Relaxed structures from a DFT study of these cases, among others:
- HfCl4 adsorbed on a full inhibitor layer of 3-hexyne (bound by hexyne + H* → C6H11*; 2.8 per nm²) on Cu2O(100) with 5.6 bridging OH per nm² (a model of copper's native oxide)
- the reaction HfCl4 → HfCl3* + Cl* at a full inhibitor layer of 3-hexyne (bound by hexyne + H* → C6H11*; 2.8 per nm²) on Cu2O(100) with 5.6 bridging OH per nm² (a model of copper's native oxide)
- the reaction O-H* + HfCl4 → O-HfCl3* + HCl at a full inhibitor layer of 3-hexyne (bound by hexyne + H* → C6H11*; 2.8 per nm²) on Cu2O(100) with 5.6 bridging OH per nm² (a model of copper's native oxide)
- the reaction HfCl4 → HfCl4* (between the inhibitors) at a full inhibitor layer of 3-hexyne (bound by hexyne + H* → C6H11*; 2.8 per nm²) on Cu2O(100) with 5.6 bridging OH per nm² (a model of copper's native oxide)
- the reaction O-[C6H11]* + HfCl4 → O-HfCl3* + [C6H11]Cl at a full inhibitor layer of 3-hexyne (bound by hexyne + H* → C6H11*; 2.8 per nm²) on Cu2O(100) with 5.6 bridging OH per nm² (a model of copper's native oxide)
- HfCl4 adsorbed on a full inhibitor layer of 3-hexyne (bound by hexyne + H* → C6H11*; 2.8 per nm²), less one molecule per cell, on Cu2O(100) with 5.6 bridging OH per nm² (a model of copper's native oxide)
- the reaction HfCl4 → HfCl3* + Cl* at a full inhibitor layer of 3-hexyne (bound by hexyne + H* → C6H11*; 2.8 per nm²), less one molecule per cell, on Cu2O(100) with 5.6 bridging OH per nm² (a model of copper's native oxide)
- the reaction O-H* + HfCl4 → O-HfCl3* + HCl at a full inhibitor layer of 3-hexyne (bound by hexyne + H* → C6H11*; 2.8 per nm²), less one molecule per cell, on Cu2O(100) with 5.6 bridging OH per nm² (a model of copper's native oxide)

They can include metastable forms and reference structures, such as a clean host or a free molecule. Learned potentials proposed many of the starting structures, and made any amorphous part.

A slab (C24Cu64H56O40), relaxed in r2SCAN+rVV10 with the first 56 atoms held:
184
Lattice="11.9648 0 0 0 11.9648 0 0 0 27.5" pbc="T T F"
H 2.984 0.804 6.008
H 8.967 0.816 6.012
H 5.975 3.802 6.002
H 11.955 3.81 6.005
H 2.991 6.791 6.003
H 8.97 6.787 6
H 5.982 9.79 6.003
H 11.963 9.783 6.015
O 5.976 2.989 6.521
O 11.957 2.994 6.521
O 2.989 5.976 6.522
O 8.971 5.975 6.521
O 5.98 8.975 6.521
O 11.962 8.967 6.53
O 2.984 11.954 6.526
O 8.966 11.963 6.525
Cu 1.565 0.014 7.71
Cu 4.402 0.014 7.711
Cu 7.549 0.019 7.711
Cu 10.384 0.017 7.71
Cu 1.411 3.013 7.706
Cu 4.558 3.011 7.706
Cu 7.394 3.013 7.707
Cu 10.54 3.014 7.707
Cu 1.57 6.001 7.706
Cu 4.406 5.999 7.708
Cu 7.552 5.999 7.706
Cu 10.388 6.001 7.708
Cu 1.416 8.988 7.714
Cu 4.563 8.997 7.706
Cu 7.397 8.995 7.708
Cu 10.542 8.988 7.713
O 5.975 0.001 8.656
O 2.984 2.989 8.651
O 8.967 2.991 8.653
O 5.98 5.982 8.652
O 11.962 5.983 8.652
O 2.992 8.972 8.655
O 8.968 8.971 8.656
O 11.957 11.963 8.655
Cu 2.983 1.487 9.713
Cu 5.978 1.505 9.71
Cu 8.969 1.488 9.714
Cu 11.959 1.503 9.708
Cu 2.985 4.491 9.708
Cu 5.98 4.481 9.716
Cu 8.97 4.493 9.71
Cu 11.96 4.482 9.714
Cu 2.989 7.469 9.715
Cu 5.978 7.486 9.708
Cu 8.969 7.469 9.718
Cu 11.961 7.485 9.71
Cu 2.986 10.476 9.71
Cu 5.977 10.463 9.717
Cu 8.969 10.476 9.71
Cu 11.958 10.46 9.715
O 2.954 -0.001 10.795
O 0.168 2.992 10.772
O 5.911 2.989 10.786
O 2.931 5.982 10.78
O 8.961 5.977 10.786
O 5.965 8.969 10.804
O 11.963 8.969 10.803
O 8.973 11.958 10.786
Cu 7.469 2.914 11.759
Cu 10.615 2.922 11.786
Cu 4.417 5.986 11.84
Cu 7.431 5.952 11.801
Cu 7.46 11.915 11.833
Cu 1.496 0.007 11.928
Cu 4.43 0.001 11.894
Cu 1.592 2.988 11.939
Cu 4.467 2.983 11.926
Cu 1.474 6.011 11.886
Cu 10.432 5.976 11.878
Cu 7.476 8.942 11.876
Cu 10.491 8.94 11.921
Cu 1.461 9.066 11.925
Cu 4.468 9.057 11.895
Cu 10.471 11.936 11.853
O 9.045 2.855 12.711
O 5.929 5.927 12.856
O 11.933 6.02 12.926
O 5.965 11.902 12.903
O 8.973 8.885 12.97
O 2.969 9.246 12.971
O 11.936 11.925 12.954
O 3.036 3.008 13.076
Cu 8.845 4.435 13.615
Cu 2.991 1.236 13.739
Cu 8.938 1.364 13.764
Cu 6.083 1.534 13.815
Cu 5.995 4.348 13.8
Cu 5.999 7.502 13.796
Cu 0.091 7.634 13.808
Cu 2.964 7.612 13.81
Cu 6.051 10.313 13.837
Cu 0.201 1.521 13.932
Cu 0.099 4.467 13.875
Cu 3.119 4.635 13.922
Cu 8.689 7.324 13.903
Cu 8.907 10.479 13.886
Cu 11.864 10.386 13.963
Cu 2.965 10.838 13.976
O 8.461 5.747 14.869
O 8.799 0.002 14.99
O 6.056 2.942 15.009
O 0.336 3.048 15
O 3.123 6.169 14.981
O 6.126 8.889 15.011
O 11.935 8.944 15.14
H 3.028 1.248 15.54
H 6.88 3.014 15.515
H 5.244 11.919 15.541
C 3.094 0.121 15.56
H 5.353 8.789 15.589
H 9.562 11.954 15.581
H 11.67 3.017 15.727
H 10.546 6.746 15.685
H 9.308 3.637 15.794
O 0.743 0.229 15.892
H 4.8 4.543 16.21
C 8.372 5.421 16.194
C 3.683 6.348 16.208
H 1.044 6.674 16.155
H 3.29 8.387 16.189
C 11.086 8.725 16.195
C 1.831 11.697 16.226
C 4.42 11.73 16.241
H 2.346 3.915 16.32
H 4.464 10.656 16.448
H 10.77 10.743 16.478
C 8.852 4.228 16.597
H 6.646 6.551 16.592
C 10.955 7.279 16.555
H 8.117 7.454 16.598
C 3.759 7.577 16.754
C 10.499 9.75 16.834
C 4.113 5.08 16.877
H 7.7 9.678 16.941
C 7.682 6.512 16.956
C 0.302 6.615 16.953
H 1.288 9.818 17.006
H 7.866 1.731 17.163
C 2.929 4.167 17.211
H 0.133 5.557 17.165
H 4.778 1.626 17.262
H 10.229 7.162 17.356
C 1.83 10.7 17.364
C 4.692 0.565 17.51
H 8.214 11.273 17.458
H 2.838 10.383 17.626
H 3.282 3.234 17.653
H 4.666 5.317 17.788
H 0.73 7.083 17.842
C 8.186 10.222 17.755
H 6.754 2.885 17.902
C 8.825 3.535 17.925
H 2.256 4.649 17.923
H 5.632 0.255 17.973
C 7.751 2.445 17.985
C 9.595 9.682 18.025
H 9.805 3.071 18.092
C 4.28 7.904 18.123
H 4.725 8.907 18.112
H 3.892 0.449 18.245
H 0.12 11.623 18.313
H 5.097 7.228 18.385
H 9.524 8.656 18.392
C 7.706 6.487 18.476
C 1.113 11.271 18.588
H 8.681 4.23 18.748
H 7.563 10.143 18.651
H 10.037 10.259 18.847
H 7.799 1.883 18.922
H 7.102 5.675 18.886
H 8.72 6.381 18.866
H 7.303 7.426 18.859
H 1.665 0.147 19.013
H 2.369 8.486 18.991
C 3.218 7.842 19.225
H 2.837 6.823 19.332
H 1.007 10.509 19.362
H 3.629 8.157 20.188

A slab (C24Cl4Cu64H56HfO40), relaxed in r2SCAN+rVV10 with the first 56 atoms held:
189
Lattice="11.9648 0 0 0 11.9648 0 0 0 30" pbc="T T F"
H 2.984 0.804 6.008
H 8.967 0.816 6.012
H 5.975 3.802 6.002
H 11.955 3.81 6.005
H 2.991 6.791 6.003
H 8.97 6.787 6
H 5.982 9.79 6.003
H 11.963 9.783 6.015
O 5.976 2.989 6.521
O 11.957 2.994 6.521
O 2.989 5.976 6.522
O 8.971 5.975 6.521
O 5.98 8.975 6.521
O 11.962 8.967 6.53
O 2.984 11.954 6.526
O 8.966 11.963 6.525
Cu 1.565 0.014 7.71
Cu 4.402 0.014 7.711
Cu 7.549 0.019 7.712
Cu 10.384 0.017 7.71
Cu 1.411 3.013 7.706
Cu 4.558 3.011 7.706
Cu 7.394 3.013 7.707
Cu 10.54 3.014 7.707
Cu 1.57 6.001 7.707
Cu 4.406 5.999 7.709
Cu 7.552 5.999 7.706
Cu 10.388 6.001 7.708
Cu 1.416 8.988 7.714
Cu 4.563 8.997 7.707
Cu 7.397 8.995 7.708
Cu 10.542 8.988 7.713
O 5.975 0.001 8.656
O 2.984 2.989 8.651
O 8.967 2.991 8.653
O 5.98 5.982 8.652
O 11.962 5.983 8.652
O 2.992 8.972 8.655
O 8.968 8.971 8.656
O 11.957 11.963 8.655
Cu 2.983 1.487 9.713
Cu 5.978 1.505 9.71
Cu 8.969 1.488 9.714
Cu 11.959 1.503 9.708
Cu 2.985 4.491 9.708
Cu 5.98 4.481 9.716
Cu 8.97 4.493 9.71
Cu 11.96 4.482 9.714
Cu 2.989 7.469 9.715
Cu 5.978 7.486 9.708
Cu 8.969 7.469 9.718
Cu 11.961 7.485 9.71
Cu 2.986 10.476 9.71
Cu 5.977 10.463 9.717
Cu 8.969 10.476 9.71
Cu 11.958 10.46 9.715
O 2.962 0.002 10.784
O 0.107 2.986 10.793
O 5.76 2.989 10.761
O 2.914 5.986 10.786
O 9.086 5.979 10.786
O 0.037 8.966 10.807
O 5.928 8.97 10.81
O 9.037 11.957 10.78
Cu 10.464 2.935 11.67
Cu 7.334 2.961 11.691
Cu 4.43 6.034 11.808
Cu 7.53 5.989 11.761
Cu 7.484 8.939 11.838
Cu 7.488 11.886 11.77
Cu 4.316 3.042 11.906
Cu 10.516 5.826 11.942
Cu 10.5 8.927 11.88
Cu 4.437 9.068 11.935
Cu 4.44 11.929 11.87
Cu 10.527 11.913 11.865
Cu 1.564 0.05 11.97
Cu 1.507 3.02 11.986
Cu 1.502 5.922 11.953
Cu 1.482 9.057 11.954
O 8.901 2.942 12.621
O 5.989 5.999 12.757
O 5.99 11.838 12.834
O 8.991 8.896 12.934
O 0.036 5.716 13.027
O 0.043 11.933 12.98
O 2.939 3.104 13.129
O 2.945 9.272 13.054
Cu 8.744 1.409 13.647
Cu 8.713 4.472 13.64
Cu 3.234 1.317 13.704
Cu 5.954 1.493 13.704
Cu 11.536 1.588 13.731
Cu 5.953 4.41 13.689
Cu 6.116 7.536 13.749
Cu 11.872 7.362 13.813
Cu 6.108 10.285 13.813
Cu 8.817 7.349 13.931
Cu 3.172 7.629 13.868
Cu 11.759 10.344 13.861
Cu 8.869 10.494 13.855
Cu 3.342 4.721 13.973
Cu 3.033 10.943 13.972
Cu 0.799 4.752 14.422
O 5.798 2.951 14.821
O 8.548 0.045 14.875
O 8.637 5.799 14.937
O 11.726 8.834 14.927
Cl 10.831 3.107 15.045
O 6.314 8.887 14.99
O 3.564 6.241 15.073
H 6.523 2.999 15.464
H 9.146 0.184 15.625
C 3.303 0.28 15.589
H 3.413 1.393 15.559
H 5.581 8.724 15.615
H 5.431 0.073 15.695
H 8.454 3.504 15.891
O 1.392 3.879 16.003
O 1.093 0.885 16.13
H 10.951 6.565 16.133
H 1.421 7.129 16.106
C 11.077 8.697 16.135
H 4.601 10.561 16.091
H 10.425 10.654 16.082
C 2.03 0.016 16.2
H 5.685 5.071 16.221
C 8.275 5.529 16.234
C 4.186 6.57 16.238
H 3.434 8.496 16.185
C 4.559 11.645 16.232
H 1.032 10.154 16.303
H 2.109 4.342 16.454
C 8.163 4.249 16.633
H 3.812 3.642 16.711
H 7.071 7.199 16.67
H 8.764 7.513 16.661
C 4.087 7.819 16.738
C 10.409 9.732 16.663
C 11.332 7.371 16.779
C 4.95 5.486 16.918
H 2.664 10.1 16.945
C 1.756 10.698 16.92
C 8.027 6.783 17.012
C 0.854 7.158 17.04
H 7.679 1.639 17.174
Hf 0.293 2.554 17.17
H 7.689 9.546 17.159
H 6.113 2.437 17.344
C 4.096 4.359 17.486
H 8.15 11.217 17.454
H 1.013 6.218 17.567
C 4.686 0.019 17.714
Cl 10.336 1.164 17.679
H 5.513 5.94 17.731
H 10.78 7.295 17.715
H 1.261 7.963 17.651
C 7.096 2.317 17.802
C 8.232 10.201 17.844
H 4.557 1.089 17.877
C 7.8 3.659 17.964
H 3.204 4.744 17.991
C 4.658 8.3 18.044
H 4.814 9.381 17.989
C 9.7 9.787 17.977
H 5.669 11.693 18.088
H 4.649 3.794 18.237
H 5.655 7.881 18.204
C 1.168 10.84 18.323
H 0.286 11.476 18.315
H 3.927 11.476 18.31
Cl 11.315 4.337 18.441
H 7.157 4.322 18.541
C 8.074 6.711 18.534
H 9.775 8.825 18.484
H 8.707 3.509 18.559
H 10.199 10.513 18.628
H 0.862 9.856 18.681
H 6.951 1.828 18.767
Cl 1.96 2.166 18.803
H 7.736 10.184 18.819
H 8.964 6.183 18.88
H 8.084 7.719 18.947
H 7.208 6.208 18.963
H 1.887 11.26 19.025
H 2.812 8.466 19.191
C 3.79 7.989 19.266
H 3.625 6.914 19.362
H 4.267 8.346 20.182

A slab (C24Cl4Cu64H56HfO40), relaxed in r2SCAN+rVV10 with the first 56 atoms held:
189
Lattice="11.9648 0 0 0 11.9648 0 0 0 30" pbc="T T F"
H 2.984 0.804 6.008
H 8.967 0.816 6.012
H 5.975 3.802 6.002
H 11.955 3.81 6.005
H 2.991 6.791 6.003
H 8.97 6.787 6
H 5.982 9.79 6.003
H 11.963 9.783 6.015
O 5.976 2.989 6.521
O 11.957 2.994 6.521
O 2.989 5.976 6.522
O 8.971 5.975 6.521
O 5.98 8.975 6.521
O 11.962 8.967 6.53
O 2.984 11.954 6.526
O 8.966 11.963 6.525
Cu 1.565 0.014 7.71
Cu 4.402 0.014 7.711
Cu 7.549 0.019 7.712
Cu 10.384 0.017 7.71
Cu 1.411 3.013 7.706
Cu 4.558 3.011 7.706
Cu 7.394 3.013 7.707
Cu 10.54 3.014 7.707
Cu 1.57 6.001 7.707
Cu 4.406 5.999 7.709
Cu 7.552 5.999 7.706
Cu 10.388 6.001 7.708
Cu 1.416 8.988 7.714
Cu 4.563 8.997 7.707
Cu 7.397 8.995 7.708
Cu 10.542 8.988 7.713
O 5.975 0.001 8.656
O 2.984 2.989 8.651
O 8.967 2.991 8.653
O 5.98 5.982 8.652
O 11.962 5.983 8.652
O 2.992 8.972 8.655
O 8.968 8.971 8.656
O 11.957 11.963 8.655
Cu 2.983 1.487 9.713
Cu 5.978 1.505 9.71
Cu 8.969 1.488 9.714
Cu 11.959 1.503 9.708
Cu 2.985 4.491 9.708
Cu 5.98 4.481 9.716
Cu 8.97 4.493 9.71
Cu 11.96 4.482 9.714
Cu 2.989 7.469 9.715
Cu 5.978 7.486 9.708
Cu 8.969 7.469 9.718
Cu 11.961 7.485 9.71
Cu 2.986 10.476 9.71
Cu 5.977 10.463 9.717
Cu 8.969 10.476 9.71
Cu 11.958 10.46 9.715
O 2.958 0.002 10.788
O 0.095 2.986 10.789
O 5.779 2.989 10.761
O 2.894 5.986 10.784
O 9.092 5.979 10.789
O 0.03 8.966 10.805
O 5.937 8.97 10.808
O 9.042 11.957 10.782
Cu 10.459 2.941 11.677
Cu 7.35 2.965 11.696
Cu 4.417 6.035 11.793
Cu 7.532 5.991 11.757
Cu 7.492 8.934 11.836
Cu 7.492 11.89 11.769
Cu 4.324 3.031 11.892
Cu 10.494 8.915 11.88
Cu 1.475 9.062 11.949
Cu 4.44 9.077 11.92
Cu 4.443 11.936 11.867
Cu 10.53 11.919 11.873
Cu 1.558 0.052 11.977
Cu 1.51 3.002 11.958
Cu 10.515 5.822 11.958
Cu 1.486 5.914 11.955
O 8.908 2.956 12.643
O 5.978 6.006 12.736
O 5.995 11.846 12.834
O 8.989 8.881 12.94
O 0.035 5.709 13.047
O 2.946 9.291 13.033
O 0.04 11.937 12.996
O 2.936 3.079 13.101
Cu 3.26 1.325 13.735
Cu 8.751 1.419 13.656
Cu 5.972 1.5 13.707
Cu 11.524 1.595 13.74
Cu 5.94 4.426 13.679
Cu 8.697 4.482 13.661
Cu 6.104 7.534 13.74
Cu 11.837 7.358 13.818
Cu 6.127 10.286 13.802
Cu 8.872 10.489 13.849
Cu 3.303 4.719 13.913
Cu 8.798 7.338 13.946
Cu 3.194 7.682 13.884
Cu 11.722 10.34 13.86
Cu 3.043 10.952 13.955
Cu 0.828 4.788 14.464
O 5.798 2.967 14.806
O 8.549 0.044 14.866
O 11.677 8.828 14.929
Cl 10.898 3.176 15.028
O 8.602 5.795 14.965
O 3.511 6.241 15.021
O 6.341 8.883 14.976
H 6.502 3.043 15.469
H 9.138 0.184 15.624
C 3.331 0.257 15.589
H 3.496 1.365 15.588
H 5.631 8.735 15.623
H 5.444 11.912 15.703
H 8.45 3.495 15.92
O 1.137 0.945 16.094
O 1.475 3.933 16.056
H 10.947 6.559 16.141
H 1.409 7.201 16.138
C 11.037 8.691 16.14
H 4.54 10.464 16.052
H 10.37 10.642 16.08
C 2.035 0.034 16.167
C 4.086 6.43 16.245
H 3.62 8.44 16.203
H 0.902 10.255 16.238
C 4.551 11.544 16.224
H 4.292 4.329 16.26
C 8.219 5.518 16.255
H 2.175 4.408 16.518
C 8.126 4.236 16.654
H 6.964 7.152 16.709
H 8.651 7.518 16.665
C 10.368 9.725 16.669
C 11.307 7.372 16.791
C 4.142 7.668 16.774
H 2.539 10.042 16.827
C 1.684 10.717 16.849
C 4.585 5.17 16.899
H 5.681 5.157 16.868
C 7.94 6.769 17.032
C 0.831 7.186 17.065
H 7.461 1.65 17.161
Hf 0.336 2.586 17.162
H 7.662 9.575 17.183
H 5.964 2.561 17.415
H 8.142 11.242 17.485
Cl 10.345 1.195 17.602
H 1.003 6.232 17.563
H 10.745 7.288 17.72
H 1.214 7.977 17.71
C 4.69 11.819 17.719
C 6.956 2.357 17.827
H 4.579 0.917 17.93
H 5.355 8.985 17.924
C 8.213 10.222 17.87
C 7.763 3.642 17.984
C 9.677 9.79 17.991
C 4.754 8.079 18.079
H 5.671 11.499 18.073
C 4.105 4.922 18.33
C 1.136 10.866 18.268
H 3.931 11.291 18.296
H 0.274 11.529 18.281
H 3.019 5.01 18.423
H 5.465 7.324 18.411
H 8.68 3.414 18.538
Cl 11.332 4.331 18.463
H 9.743 8.827 18.499
H 4.376 3.914 18.645
H 7.191 4.333 18.598
C 8.013 6.705 18.553
H 0.806 9.891 18.627
H 10.19 10.511 18.635
H 6.818 1.86 18.789
Cl 2.006 2.162 18.784
H 7.723 10.205 18.847
H 8.926 6.209 18.889
H 3.054 9.152 18.915
H 4.543 5.621 19.04
H 7.17 6.176 18.994
H 7.994 7.716 18.961
H 1.882 11.261 18.957
C 3.748 8.361 19.197
H 3.156 7.473 19.425
H 4.26 8.679 20.108

A slab (C24Cu64H56O40), relaxed in r2SCAN+rVV10 with the first 56 atoms held:
184
Lattice="11.9648 0 0 0 11.9648 0 0 0 27.5" pbc="T T F"
H 2.984 0.804 6.008
H 8.967 0.816 6.012
H 5.975 3.802 6.002
H 11.955 3.81 6.005
H 2.991 6.791 6.003
H 8.97 6.787 6
H 5.982 9.79 6.003
H 11.963 9.783 6.015
O 5.976 2.989 6.521
O 11.957 2.994 6.521
O 2.989 5.976 6.522
O 8.971 5.975 6.521
O 5.98 8.975 6.521
O 11.962 8.967 6.53
O 2.984 11.954 6.526
O 8.966 11.963 6.525
Cu 1.565 0.014 7.71
Cu 4.402 0.014 7.711
Cu 7.549 0.019 7.711
Cu 10.384 0.017 7.71
Cu 1.411 3.013 7.706
Cu 4.558 3.011 7.706
Cu 7.394 3.013 7.707
Cu 10.54 3.014 7.707
Cu 1.57 6.001 7.706
Cu 4.406 5.999 7.708
Cu 7.552 5.999 7.706
Cu 10.388 6.001 7.708
Cu 1.416 8.988 7.714
Cu 4.563 8.997 7.706
Cu 7.397 8.995 7.708
Cu 10.542 8.988 7.713
O 5.975 0.001 8.656
O 2.984 2.989 8.651
O 8.967 2.991 8.653
O 5.98 5.982 8.652
O 11.962 5.983 8.652
O 2.992 8.972 8.655
O 8.968 8.971 8.656
O 11.957 11.963 8.655
Cu 2.983 1.487 9.713
Cu 5.978 1.505 9.71
Cu 8.969 1.488 9.714
Cu 11.959 1.503 9.708
Cu 2.985 4.491 9.708
Cu 5.98 4.481 9.716
Cu 8.97 4.493 9.71
Cu 11.96 4.482 9.714
Cu 2.989 7.469 9.715
Cu 5.978 7.486 9.708
Cu 8.969 7.469 9.718
Cu 11.961 7.485 9.71
Cu 2.986 10.476 9.71
Cu 5.977 10.463 9.717
Cu 8.969 10.476 9.71
Cu 11.958 10.46 9.715
O 2.955 0 10.795
O 0.17 2.992 10.771
O 5.913 2.989 10.785
O 2.934 5.982 10.78
O 8.96 5.978 10.787
O 5.962 8.969 10.803
O 11.958 8.968 10.804
O 8.978 11.958 10.786
Cu 7.472 2.923 11.758
Cu 10.617 2.927 11.784
Cu 4.419 5.984 11.842
Cu 7.433 5.956 11.805
Cu 7.465 11.919 11.831
Cu 1.5 0.006 11.929
Cu 4.433 0.004 11.893
Cu 1.595 2.986 11.937
Cu 4.469 2.984 11.924
Cu 1.478 6.011 11.888
Cu 10.433 5.975 11.878
Cu 7.472 8.947 11.876
Cu 10.487 8.943 11.923
Cu 1.456 9.066 11.926
Cu 4.464 9.058 11.894
Cu 10.475 11.943 11.855
O 9.048 2.868 12.709
O 5.93 5.933 12.86
O 11.935 6.019 12.925
O 5.969 11.913 12.901
O 8.968 8.893 12.971
O 2.965 9.243 12.971
O 11.94 11.924 12.955
O 3.038 3.001 13.072
Cu 8.857 4.442 13.624
Cu 2.991 1.231 13.74
Cu 8.937 1.374 13.761
Cu 6.099 1.542 13.814
Cu 6.017 4.35 13.796
Cu 5.994 7.508 13.799
Cu 0.064 7.621 13.826
Cu 2.958 7.609 13.81
Cu 6.047 10.324 13.835
Cu 0.191 1.521 13.934
Cu 0.099 4.468 13.88
Cu 3.092 4.63 13.914
Cu 8.698 7.335 13.91
Cu 8.907 10.488 13.886
Cu 11.848 10.383 13.961
Cu 2.983 10.835 13.976
O 8.487 5.759 14.877
O 8.794 0.013 14.987
O 6.077 2.949 15.009
O 0.321 3.046 15.006
O 3.099 6.16 14.976
O 6.125 8.899 15.009
O 11.912 8.944 15.141
H 3.027 1.245 15.54
H 6.9 3.024 15.516
H 5.259 11.948 15.546
H 9.556 0 15.58
C 3.107 0.119 15.56
H 5.358 8.8 15.594
H 11.646 3.017 15.725
H 10.568 6.744 15.715
H 9.328 3.653 15.814
O 0.758 0.212 15.894
H 4.731 4.484 16.163
C 8.383 5.435 16.201
C 3.676 6.326 16.196
H 3.29 8.368 16.197
C 11.066 8.739 16.201
C 1.848 11.681 16.223
C 4.436 11.745 16.244
H 1.051 6.719 16.265
H 2.27 3.935 16.386
H 4.496 10.671 16.447
H 10.76 10.761 16.461
C 8.862 4.244 16.611
H 6.643 6.55 16.586
C 10.942 7.3 16.586
H 8.106 7.468 16.593
C 3.764 7.552 16.75
C 10.485 9.773 16.83
C 4.093 5.049 16.855
C 7.679 6.523 16.954
C 0.285 6.663 17.04
H 7.683 9.689 16.964
H 1.32 9.787 16.973
H 7.825 1.769 17.179
H 4.758 1.642 17.274
C 2.892 4.182 17.251
H 0.123 5.606 17.266
C 1.852 10.668 17.347
H 10.193 7.189 17.366
H 8.198 11.297 17.44
C 4.691 0.579 17.516
H 2.863 10.356 17.605
H 3.229 3.245 17.698
H 4.695 5.272 17.739
C 8.176 10.253 17.76
H 6.735 2.944 17.916
C 8.818 3.554 17.941
H 0.674 7.153 17.935
H 5.635 0.283 17.979
C 7.723 2.485 18.001
H 2.263 4.7 17.978
C 9.59 9.723 18.028
H 9.788 3.071 18.111
C 4.305 7.865 18.114
H 4.761 8.864 18.103
H 3.892 0.444 18.249
H 0.135 11.567 18.299
H 5.117 7.181 18.364
H 9.526 8.704 18.416
C 7.698 6.504 18.474
C 1.126 11.211 18.577
H 7.564 10.193 18.664
H 8.685 4.254 18.762
H 10.035 10.32 18.835
H 7.759 1.921 18.937
H 7.095 5.692 18.887
H 8.712 6.403 18.867
H 7.292 7.443 18.853
H 1.673 0.078 19.026
H 2.427 8.485 19.024
C 3.258 7.81 19.23
H 2.848 6.802 19.316
H 1.013 10.431 19.332
H 3.692 8.088 20.193
